Relaxed point defects in CdMgS2 (R-3m)

Each is one defect in a periodic cell, named by the atoms that it adds and removes. Nearby atoms may have rearranged, and its site needn't be the most stable one. Unless it was free, the lattice is the bulk crystal's, which may come from another functional.

S in place of one Mg atom (Cd12Mg11S25, charge -3, atomic moments summing to 0.7 μB), loosely relaxed in r2SCAN:
48
Lattice="-7.5473 2.1787 -6.1681 -1.8868 -7.6256 -6.1681 -9.4342 1.0894 6.1681" pbc="T T T"
Mg -9.424 -3.283 -9.254
S -5.736 -5.399 -7.875
S -7.541 -2.268 -7.876
S -11.336 -2.206 -7.857
S -9.481 -5.478 -7.774
Cd -9.382 -0.986 -6.266
Cd -15.139 -4.369 -6.24
Cd -13.148 -1.056 -6.166
Cd -7.642 -4.414 -6.113
Cd -11.271 -4.348 -6.103
Cd -3.885 -4.349 -6.077
Cd -5.707 -1.195 -6.078
S -7.27 -6.656 -4.767
S -9.396 -2.973 -4.768
S -16.93 -3.24 -4.569
S -3.693 -6.584 -4.469
S -13.184 -3.287 -4.548
S -5.652 -3.267 -4.525
S -11.368 -0.033 -4.486
S -7.548 0.088 -4.468
Mg -5.681 -5.502 -3.076
Mg -13.182 -5.394 -3.099
S -9.429 -5.447 -3.085
Mg -15.055 -2.159 -3.091
Mg -11.286 -2.239 -3.086
Mg -7.604 -2.173 -3.077
Mg -3.771 -2.18 -3.087
Mg -13.24 1.147 -3.088
Mg -9.467 1.067 -3.085
Mg -5.666 1.101 -3.088
S -13.156 -1.059 -1.688
S -5.689 -1.093 -1.691
S -9.428 -1.117 -1.628
S -1.889 -1.093 -1.65
S -11.339 2.194 -1.627
S -7.407 -4.28 -1.503
S -11.593 -4.24 -1.407
S -15.129 1.882 -1.406
Cd -11.223 -6.481 -0.062
Cd -9.463 -3.304 -0.072
Cd -3.656 -0.011 -0.099
Cd -11.376 -0.036 -0.008
Cd -7.513 0.034 0.065
S -9.568 1.011 1.495
S -7.549 -2.153 1.62
S -11.287 -2.179 1.684
S -13.188 1.115 1.683
Mg -9.373 -1.096 3.069

S in place of one Cd atom (Cd11Mg12S25, charge +1, atomic moments summing to 0.7 μB), relaxed in r2SCAN:
48
Lattice="-7.5473 2.1787 -6.1681 -1.8868 -7.6256 -6.1681 -9.4342 1.0894 6.1681" pbc="T T T"
Mg -9.424 -3.278 -9.278
S -9.435 -5.456 -7.771
S -5.623 -5.475 -7.795
S -7.556 -2.177 -7.773
S -11.272 -2.084 -7.766
Cd -15.16 -4.357 -6.162
Cd -11.315 -4.365 -6.169
Cd -7.579 -4.379 -6.204
Cd -5.717 -1.033 -6.165
Cd -3.84 -4.329 -6.103
Cd -9.381 -1.166 -6.092
S -7.55 -6.525 -4.57
S -5.768 -3.264 -4.591
S -11.291 0.085 -4.591
S -3.848 -6.444 -4.464
S -13.154 -3.267 -4.525
S -9.519 -3.314 -4.454
S -16.933 -3.246 -4.528
S -7.587 -0.039 -4.501
Mg -13.262 -5.417 -3.21
Mg -3.97 -2.279 -3.222
Mg -11.336 -1.977 -3.214
Mg -9.364 -5.537 -3.116
Mg -15.09 -2.199 -3.084
Mg -7.593 -2.161 -3.067
Mg -13.141 1.081 -3.106
Mg -9.411 1.135 -3.109
Mg -5.688 1.098 -3.127
Mg -5.707 -5.439 -3.046
S -14.961 2.078 -1.691
S -7.554 -4.361 -1.61
S -13.169 -1.175 -1.603
S -9.488 -1.173 -1.578
S -5.611 -1.08 -1.621
S -11.306 2.188 -1.581
S -11.31 -4.67 -1.476
S -1.627 -0.922 -1.473
S -11.548 -6.412 -0.378
Cd -5.654 -3.272 -0.036
Cd -11.324 0.001 0.003
Cd -7.554 -0.015 -0.013
Cd -3.81 0.078 0.023
Cd -9.388 -3.27 0.093
S -7.477 -2.189 1.605
S -9.423 1.058 1.647
S -11.329 -2.135 1.684
S -13.194 1.034 1.661
Mg -9.319 -1.138 3.037

Mg in place of one S atom (Cd12Mg13S23, charge +2), relaxed in r2SCAN:
48
Lattice="-7.5473 2.1787 -6.1681 -1.8868 -7.6256 -6.1681 -9.4342 1.0894 6.1681" pbc="T T T"
Mg -9.425 -2.975 -9.459
S -5.71 -5.459 -7.763
S -11.278 -2.202 -7.817
S -7.589 -2.216 -7.763
Mg -9.521 -5.454 -7.73
Cd -18.854 -4.35 -6.163
Cd -15.119 -4.344 -6.192
Cd -9.432 -1.104 -6.184
Cd -7.442 -4.302 -6.037
Cd -11.486 -4.241 -6.007
S -7.534 -6.559 -4.555
S -9.443 -3.254 -4.557
S -11.434 -0.069 -4.636
S -3.711 -6.555 -4.484
S -17.043 -3.303 -4.462
S -13.3 -3.265 -4.509
S -5.615 -3.245 -4.532
S -7.53 0.052 -4.493
Mg -9.675 0.942 -3.341
Mg -5.417 0.952 -3.273
Mg -13.188 -5.461 -3.071
Mg -9.434 -5.448 -3.104
Mg -5.616 -5.447 -3.079
Mg -11.36 -2.189 -3.068
Mg -3.735 -2.154 -3.07
Mg -7.526 -2.144 -3.079
Mg -13.238 1.06 -3.071
Mg -15.136 -2.192 -3.029
S -5.656 -1.054 -1.65
S -9.38 -1.014 -1.657
S -11.223 2.187 -1.656
S -7.547 -4.36 -1.632
S -11.318 -4.334 -1.61
S -13.212 -1.089 -1.621
S -1.879 -1.082 -1.594
S -15.075 2.172 -1.611
Cd -5.709 -3.294 -0.064
Cd -11.266 0.036 -0.09
Cd -13.196 -3.258 -0.02
Cd -9.431 -3.292 -0.024
Cd -15.079 0.007 -0.017
Cd -3.786 0.007 -0.017
Cd -7.526 -0.178 0.138
S -11.288 -2.067 1.539
S -13.102 1.071 1.543
S -7.594 -2.242 1.646
S -9.387 1.117 1.606
Mg -9.435 -1.062 3.095

Mg in place of one S atom (Cd12Mg13S23, charge +4), loosely relaxed in r2SCAN:
48
Lattice="-7.5473 2.1787 -6.1681 -1.8868 -7.6256 -6.1681 -9.4342 1.0894 6.1681" pbc="T T T"
Mg -10.059 -4.876 -9.371
Mg -8.818 -2.413 -9.197
S -10.867 -2.875 -7.978
S -5.796 -5.394 -7.741
S -7.37 -2.018 -7.412
Cd -14.956 -4.397 -6.278
Cd -9.516 -1.172 -6.215
Cd -7.606 2.088 -6.212
Cd -7.367 -4.31 -5.957
Cd -11.361 -4.274 -5.947
S -4.026 -6.484 -4.896
S -11.458 -0.271 -4.755
S -7.64 -6.568 -4.567
S -13.315 -3.341 -4.525
S -9.342 -3.248 -4.517
S -5.606 -3.182 -4.395
S -17.246 -3.178 -4.224
S -7.7 0.428 -4.07
Mg -5.6 -5.483 -3.15
Mg -3.748 -2.042 -3.17
Mg -9.391 -5.424 -3.07
Mg -11.377 -2.388 -3.081
Mg -9.94 0.42 -3.093
Mg -5.427 1.003 -3.105
Mg -13.276 1.073 -3.078
Mg -13.228 -5.452 -3.011
Mg -15.061 -2.205 -2.953
Mg -7.507 -2.155 -3.033
S -11.193 2.055 -1.783
S -1.898 -1.171 -1.664
S -13.098 -1.123 -1.65
S -11.311 -4.449 -1.627
S -7.429 -4.424 -1.579
S -5.648 -1.079 -1.578
S -9.356 -1.275 -1.499
S -15.046 2.25 -1.519
Cd -11.222 0.071 -0.052
Cd -9.513 -3.419 0.023
Cd -13.157 -3.208 -0.017
Cd -3.871 -0.088 -0.025
Cd -14.823 -0.002 0.01
Cd -5.926 -3.267 0.082
Cd -7.554 -0.185 0.127
S -11.341 -1.961 1.527
S -9.37 1.171 1.541
S -13.179 1.174 1.568
S -7.686 -2.244 1.772
Mg -9.333 -0.81 3.12

Mg in place of one S atom (Cd12Mg13S23, charge -2), loosely relaxed in r2SCAN:
48
Lattice="-7.5473 2.1787 -6.1681 -1.8868 -7.6256 -6.1681 -9.4342 1.0894 6.1681" pbc="T T T"
Mg -9.446 -3.137 -9.204
S -11.363 -1.991 -7.962
S -5.417 -5.554 -7.934
S -7.529 -1.917 -7.933
Cd -11.438 -4.325 -6.766
Cd -7.291 -4.216 -6.677
Cd -9.452 -1.187 -6.167
Cd -15.1 -4.358 -6.15
Cd -7.618 2.142 -6.106
Mg -9.349 -5.406 -5.8
S -5.643 -3.251 -4.658
S -13.209 -3.28 -4.649
S -11.33 -0.001 -4.623
S -7.544 -6.557 -4.436
S -3.741 -6.568 -4.407
S -17.058 -3.303 -4.397
S -9.447 -3.261 -4.446
S -7.559 0.054 -4.403
Mg -5.718 -5.414 -3.173
Mg -11.4 -2.262 -3.175
Mg -15.051 -2.157 -3.195
Mg -7.556 -2.239 -3.172
Mg -3.703 -2.137 -3.213
Mg -13.323 1.058 -3.171
Mg -13.087 -5.485 -3.133
Mg -9.553 1.024 -3.031
Mg -5.557 1.028 -3.027
Mg -9.427 -5.44 -2.881
S -5.518 -1.212 -1.795
S -9.655 -1.215 -1.745
S -13.256 -1.117 -1.684
S -11.545 2.05 -1.745
S -7.536 -4.349 -1.576
S -1.902 -1.098 -1.567
S -11.296 -4.376 -1.516
S -15.102 2.214 -1.514
Cd -7.583 -0.135 -0.574
Cd -13.187 -3.268 -0.002
Cd -9.439 -3.272 0.016
Cd -5.617 -3.245 -0.02
Cd -15.089 0.022 -0.002
Cd -3.871 0.039 -0.002
Cd -11.198 0.072 -0.036
S -7.561 -2.18 1.523
S -11.311 -2.138 1.55
S -13.171 1.079 1.554
S -9.405 1.108 1.76
Mg -9.411 -0.964 3.038

Mg in place of one S atom (Cd12Mg13S23, charge +3, atomic moments summing to 0.3 μB), loosely relaxed in r2SCAN:
48
Lattice="-7.5473 2.1787 -6.1681 -1.8868 -7.6256 -6.1681 -9.4342 1.0894 6.1681" pbc="T T T"
Mg -9.406 -3.123 -9.387
S -11.25 -2.182 -7.852
S -5.734 -5.442 -7.768
S -7.579 -2.252 -7.766
Cd -15.095 -4.344 -6.189
Cd -9.363 -1.051 -6.246
Cd -7.499 -4.327 -6.09
Cd -11.392 -3.835 -5.897
S -11.451 -0.081 -4.69
S -3.707 -6.541 -4.563
S -7.504 0.056 -4.569
S -7.469 -6.509 -4.538
S -17.035 -3.302 -4.475
S -13.321 -3.249 -4.475
S -9.363 -3.194 -4.509
S -5.592 -3.235 -4.546
Mg -9.612 0.973 -3.622
Mg -5.507 1.036 -3.225
Mg -13.198 -5.423 -3.097
Mg -9.407 -5.428 -3.119
Mg -5.572 -5.42 -3.112
Mg -7.471 -2.11 -3.107
Mg -3.699 -2.139 -3.128
Mg -15.147 -2.212 -3.013
Mg -11.331 -2.131 -3.026
Mg -13.173 1.064 -3.036
S -5.622 -1.026 -1.684
S -1.822 -1.047 -1.658
S -9.322 -0.885 -1.663
S -15.038 2.187 -1.654
S -11.142 2.182 -1.679
S -11.287 -4.302 -1.649
S -7.526 -4.338 -1.625
S -13.195 -1.078 -1.621
Mg -8.928 1.425 -0.939
Cd -11.243 -6.493 -0.056
Cd -5.72 -3.297 -0.097
Cd -3.714 0.042 -0.073
Cd -13.199 -3.267 -0.029
Cd -9.418 -3.311 -0.002
Cd -11.405 -0.056 0
Cd -15.084 0.009 -0.029
Cd -7.181 -0.322 0.244
S -9.327 1.17 1.459
S -11.257 -2.136 1.568
S -13.136 1.111 1.565
S -7.593 -2.282 1.699
Mg -9.411 -1.094 3.081

Mg in place of one S atom (Cd12Mg13S23, charge +1, atomic moments summing to 0.5 μB), relaxed in r2SCAN:
48
Lattice="-7.5473 2.1787 -6.1681 -1.8868 -7.6256 -6.1681 -9.4342 1.0894 6.1681" pbc="T T T"
Mg -9.437 -3.025 -9.389
S -11.311 -2.11 -7.858
S -5.69 -5.452 -7.777
S -7.567 -2.19 -7.781
Mg -9.639 -5.543 -7.589
Cd -18.853 -4.347 -6.159
Cd -15.107 -4.349 -6.195
Cd -9.439 -1.123 -6.197
Cd -7.482 -4.32 -6.075
Cd -11.431 -4.19 -6.059
S -5.631 -3.253 -4.57
S -11.44 -0.071 -4.648
S -3.716 -6.565 -4.487
S -7.48 -6.527 -4.507
S -17.033 -3.296 -4.46
S -13.267 -3.269 -4.524
S -9.391 -3.223 -4.51
S -7.544 0.058 -4.492
Mg -9.693 0.933 -3.345
Mg -5.46 0.964 -3.213
Mg -13.177 -5.464 -3.081
Mg -9.427 -5.444 -3.114
Mg -5.612 -5.449 -3.077
Mg -11.347 -2.19 -3.063
Mg -3.728 -2.153 -3.099
Mg -7.525 -2.139 -3.077
Mg -13.229 1.075 -3.065
Mg -15.12 -2.186 -3.045
S -9.441 -1.054 -1.682
S -5.594 -1.121 -1.692
S -11.277 2.155 -1.674
S -7.552 -4.363 -1.613
S -11.321 -4.34 -1.604
S -13.22 -1.093 -1.619
S -1.868 -1.075 -1.589
S -15.079 2.175 -1.604
Cd -5.704 -3.29 -0.079
Cd -11.246 0.043 -0.069
Cd -13.201 -3.264 -0.014
Cd -9.432 -3.283 -0.026
Cd -15.086 0.005 -0.012
Cd -3.806 0.013 -0.028
Cd -7.463 -0.161 0.087
S -7.579 -2.216 1.635
S -11.288 -2.1 1.55
S -13.126 1.084 1.551
S -9.391 1.122 1.629
Mg -9.432 -1.047 3.082

Mg in place of one S atom (Cd12Mg13S23, charge -1, atomic moments summing to 0.5 μB), loosely relaxed in r2SCAN:
48
Lattice="-7.5473 2.1787 -6.1681 -1.8868 -7.6256 -6.1681 -9.4342 1.0894 6.1681" pbc="T T T"
Mg -9.47 -3.126 -9.268
S -11.359 -1.988 -7.974
S -5.53 -5.537 -7.898
S -7.564 -2.012 -7.899
Cd -11.463 -4.259 -6.716
Cd -7.246 -4.177 -6.515
Cd -15.107 -4.359 -6.158
Cd -9.467 -1.172 -6.172
Cd -7.608 2.147 -6.119
Mg -9.427 -5.45 -5.766
S -5.64 -3.254 -4.653
S -13.21 -3.282 -4.634
S -11.341 -0.011 -4.624
S -7.523 -6.508 -4.455
S -9.4 -3.265 -4.459
S -3.742 -6.565 -4.438
S -17.052 -3.306 -4.418
S -7.558 0.043 -4.437
Mg -5.698 -5.413 -3.157
Mg -11.385 -2.266 -3.171
Mg -15.055 -2.154 -3.188
Mg -7.542 -2.227 -3.158
Mg -3.667 -2.117 -3.207
Mg -13.314 1.079 -3.169
Mg -13.119 -5.467 -3.123
Mg -9.564 1.014 -3.087
Mg -5.56 0.988 -3.095
Mg -9.436 -5.444 -2.869
S -5.512 -1.221 -1.807
S -9.623 -1.202 -1.749
S -13.254 -1.113 -1.669
S -11.508 2.076 -1.745
S -7.548 -4.356 -1.566
S -1.894 -1.091 -1.574
S -11.321 -4.369 -1.543
S -15.105 2.191 -1.542
Cd -7.539 -0.178 -0.551
Cd -13.171 -3.261 -0.011
Cd -9.442 -3.276 0.009
Cd -5.635 -3.252 -0.022
Cd -15.072 0.032 -0.01
Cd -3.869 0.016 -0.005
Cd -11.187 0.078 -0.048
S -7.562 -2.174 1.536
S -11.296 -2.13 1.548
S -13.156 1.088 1.548
S -9.415 1.104 1.757
Mg -9.407 -0.996 3.044

Cd in place of one S atom (Cd13Mg12S23, charge -2), relaxed in r2SCAN:
48
Lattice="-7.5473 2.1787 -6.1681 -1.8868 -7.6256 -6.1681 -9.4342 1.0894 6.1681" pbc="T T T"
Mg -9.436 -3.07 -9.195
S -5.413 -5.516 -7.88
S -11.358 -2.03 -7.873
S -7.49 -1.934 -7.876
Cd -9.411 -5.44 -7.616
Cd -11.413 -4.302 -6.266
Cd -7.43 -4.3 -6.258
Cd -3.751 -4.377 -6.157
Cd -9.426 -1.147 -6.154
Cd -5.671 -1.062 -6.155
Cd -15.127 -4.337 -6.148
Cd -7.585 2.158 -6.108
S -13.222 -3.273 -4.583
S -5.669 -3.271 -4.593
S -11.342 -0.013 -4.575
S -7.508 -6.569 -4.465
S -9.441 -3.222 -4.47
S -3.746 -6.565 -4.436
S -17.027 -3.293 -4.41
S -7.559 0.045 -4.43
Mg -13.111 -5.496 -3.078
Mg -5.662 -5.469 -3.072
Mg -9.406 -5.431 -3.144
Mg -11.362 -2.23 -3.103
Mg -7.569 -2.166 -3.074
Mg -3.742 -2.159 -3.122
Mg -13.272 1.076 -3.099
Mg -15.117 -2.192 -3.043
Mg -9.591 1.003 -3.011
Mg -5.485 0.992 -3.024
S -9.596 -1.215 -1.674
S -5.549 -1.193 -1.702
S -11.513 2.102 -1.67
S -11.264 -4.393 -1.558
S -7.538 -4.351 -1.595
S -13.248 -1.112 -1.64
S -1.898 -1.096 -1.571
S -15.099 2.242 -1.555
Cd -7.548 -0.11 -0.087
Cd -9.432 -3.304 0.019
Cd -5.639 -3.256 -0.012
Cd -11.241 0.046 -0.036
Cd -3.821 0.037 0.013
S -7.559 -2.194 1.591
S -11.333 -2.146 1.582
S -13.186 1.063 1.581
S -9.45 1.08 1.721
Mg -9.429 -0.983 3.093

Cd in place of one S atom (Cd13Mg12S23, charge -4), loosely relaxed in r2SCAN:
48
Lattice="-7.5473 2.1787 -6.1681 -1.8868 -7.6256 -6.1681 -9.4342 1.0894 6.1681" pbc="T T T"
Mg -9.428 -3.222 -9.311
S -5.515 -5.492 -7.935
S -11.343 -2.076 -7.875
S -7.521 -2.031 -7.926
Cd -9.394 -5.419 -7.789
Cd -11.255 -4.433 -6.151
Cd -7.57 -4.379 -6.16
Cd -3.81 -4.367 -6.208
Cd -15.062 -4.347 -6.199
Cd -9.437 -1.223 -6.189
Cd -5.694 -1.111 -6.205
Cd -7.582 2.162 -6.148
S -16.914 -3.226 -4.662
S -3.815 -6.495 -4.617
S -5.664 -3.266 -4.572
S -13.187 -3.249 -4.58
S -11.313 0.002 -4.561
S -7.53 -0.041 -4.605
S -7.436 -6.601 -4.347
S -9.425 -3.14 -4.348
Mg -9.409 -5.432 -3.138
Mg -15.119 -2.19 -3.106
Mg -11.359 -2.185 -3.079
Mg -3.773 -2.176 -3.111
Mg -13.236 1.057 -3.076
Mg -9.475 1.074 -3.078
Mg -5.615 1.081 -3.135
Mg -13.19 -5.486 -3.045
Mg -5.613 -5.461 -3.044
Mg -7.535 -2.126 -3.044
S -9.579 -1.156 -1.653
S -5.584 -1.155 -1.705
S -11.454 2.086 -1.656
S -11.286 -4.373 -1.587
S -7.505 -4.335 -1.624
S -13.255 -1.116 -1.644
S -15.092 2.222 -1.585
S -1.953 -1.129 -1.544
Cd -9.408 -3.242 -0.033
Cd -5.615 -3.241 -0.039
Cd -11.207 0.068 0.009
Cd -7.579 0.105 0.017
Cd -3.89 0.066 -0.023
S -11.342 -2.162 1.578
S -7.52 -2.173 1.59
S -13.204 1.065 1.577
S -9.541 1.025 1.882
Mg -9.46 -1.057 3.128

Cd in place of one S atom (Cd13Mg12S23, charge +1, atomic moments summing to 0.5 μB), relaxed in r2SCAN:
48
Lattice="-7.5473 2.1787 -6.1681 -1.8868 -7.6256 -6.1681 -9.4342 1.0894 6.1681" pbc="T T T"
Cd -9.425 -5.443 -12.316
Mg -9.471 -3.045 -9.353
S -5.702 -5.449 -7.761
S -7.573 -2.205 -7.759
S -11.327 -2.106 -7.82
Cd -9.477 -5.471 -7.674
Cd -15.115 -4.35 -6.175
Cd -9.443 -1.111 -6.176
Cd -11.418 -4.233 -6.09
Cd -7.422 -4.284 -6.019
S -11.416 -0.057 -4.608
S -3.743 -6.565 -4.494
S -7.507 -6.517 -4.523
S -13.256 -3.28 -4.516
S -9.396 -3.246 -4.527
S -5.607 -3.238 -4.518
S -7.557 0.036 -4.496
S -17.044 -3.305 -4.445
Mg -9.657 0.958 -3.269
Mg -5.485 0.942 -3.187
Mg -13.178 -5.466 -3.073
Mg -5.622 -5.454 -3.059
Mg -9.435 -5.446 -3.102
Mg -11.345 -2.191 -3.062
Mg -7.534 -2.145 -3.058
Mg -3.721 -2.149 -3.069
Mg -13.229 1.073 -3.062
Mg -15.122 -2.19 -3.04
S -9.448 -1.069 -1.656
S -5.601 -1.135 -1.653
S -11.303 2.157 -1.651
S -7.56 -4.366 -1.607
S -11.326 -4.344 -1.6
S -13.221 -1.098 -1.607
S -1.865 -1.077 -1.588
S -15.083 2.173 -1.602
Cd -11.264 0.03 -0.051
Cd -13.2 -3.268 0
Cd -9.436 -3.289 -0.007
Cd -5.699 -3.292 -0.044
Cd -15.089 0.008 -0.001
Cd -3.797 0.004 -0.009
Cd -7.492 -0.145 0.072
S -7.579 -2.211 1.647
S -11.289 -2.113 1.576
S -13.132 1.084 1.574
S -9.391 1.116 1.616
Mg -9.433 -1.054 3.093

Cd in place of one S atom (Cd13Mg12S23, charge -1, atomic moments summing to 0.5 μB), loosely relaxed in r2SCAN:
48
Lattice="-7.5473 2.1787 -6.1681 -1.8868 -7.6256 -6.1681 -9.4342 1.0894 6.1681" pbc="T T T"
Mg -9.483 -3.068 -9.253
S -11.358 -2.031 -7.865
S -5.541 -5.488 -7.839
S -7.526 -2.052 -7.838
Cd -9.447 -5.458 -7.62
Cd -15.128 -4.345 -6.157
Cd -11.369 -4.237 -6.21
Cd -9.431 -1.14 -6.169
Cd -7.484 -4.323 -6.13
Cd -7.561 2.172 -6.125
S -13.224 -3.28 -4.562
S -5.664 -3.269 -4.584
S -11.362 -0.025 -4.586
S -7.485 -6.551 -4.455
S -3.754 -6.561 -4.481
S -9.416 -3.211 -4.458
S -7.56 0.03 -4.479
S -17.045 -3.305 -4.406
Mg -13.143 -5.476 -3.08
Mg -5.642 -5.464 -3.058
Mg -9.419 -5.438 -3.131
Mg -11.345 -2.209 -3.072
Mg -7.553 -2.154 -3.058
Mg -3.724 -2.151 -3.123
Mg -5.51 0.945 -3.086
Mg -9.605 0.991 -3.117
Mg -13.245 1.082 -3.07
Mg -15.114 -2.189 -3.044
S -5.548 -1.197 -1.696
S -11.294 -4.374 -1.574
S -7.557 -4.363 -1.58
S -9.536 -1.16 -1.649
S -13.234 -1.105 -1.625
S -1.88 -1.084 -1.587
S -11.43 2.127 -1.645
S -15.095 2.21 -1.574
Cd -13.201 -3.28 -0.008
Cd -9.439 -3.302 0.011
Cd -5.667 -3.272 -0.018
Cd -7.471 -0.102 -0.041
Cd -15.104 0.011 -0.007
Cd -11.237 0.047 -0.038
Cd -3.818 0.027 -0.001
S -7.565 -2.187 1.607
S -11.317 -2.143 1.572
S -13.174 1.073 1.572
S -9.416 1.1 1.665
Mg -9.428 -1.018 3.089

Cd in place of one S atom (Cd13Mg12S23, charge -3, atomic moments summing to 0.5 μB), loosely relaxed in r2SCAN:
48
Lattice="-7.5473 2.1787 -6.1681 -1.8868 -7.6256 -6.1681 -9.4342 1.0894 6.1681" pbc="T T T"
Mg -9.432 -3.147 -9.26
S -5.464 -5.5 -7.916
S -11.351 -2.052 -7.882
S -7.502 -1.983 -7.911
Cd -9.397 -5.423 -7.723
Cd -11.336 -4.362 -6.213
Cd -3.781 -4.372 -6.183
Cd -15.097 -4.337 -6.18
Cd -7.501 -4.339 -6.205
Cd -9.434 -1.185 -6.179
Cd -5.684 -1.086 -6.181
Cd -7.585 2.16 -6.138
S -16.96 -3.251 -4.561
S -13.2 -3.257 -4.589
S -5.666 -3.267 -4.588
S -11.327 -0.005 -4.573
S -3.786 -6.534 -4.539
S -7.552 0.001 -4.53
S -7.471 -6.588 -4.402
S -9.436 -3.177 -4.405
Mg -13.15 -5.49 -3.067
Mg -5.637 -5.465 -3.063
Mg -9.41 -5.433 -3.149
Mg -15.114 -2.189 -3.081
Mg -11.362 -2.205 -3.096
Mg -3.759 -2.168 -3.123
Mg -7.553 -2.144 -3.064
Mg -5.552 1.039 -3.086
Mg -13.253 1.065 -3.093
Mg -9.533 1.039 -3.045
S -9.587 -1.185 -1.669
S -5.568 -1.173 -1.712
S -11.485 2.095 -1.669
S -11.278 -4.38 -1.579
S -7.519 -4.341 -1.623
S -13.25 -1.113 -1.645
S -1.928 -1.113 -1.566
S -15.096 2.227 -1.578
Cd -9.417 -3.274 -0.014
Cd -5.626 -3.247 -0.033
Cd -7.56 -0.005 -0.038
Cd -3.857 0.05 -0.013
Cd -11.224 0.057 -0.023
S -11.338 -2.152 1.572
S -7.534 -2.182 1.584
S -13.195 1.063 1.572
S -9.5 1.05 1.796
Mg -9.445 -1.018 3.104
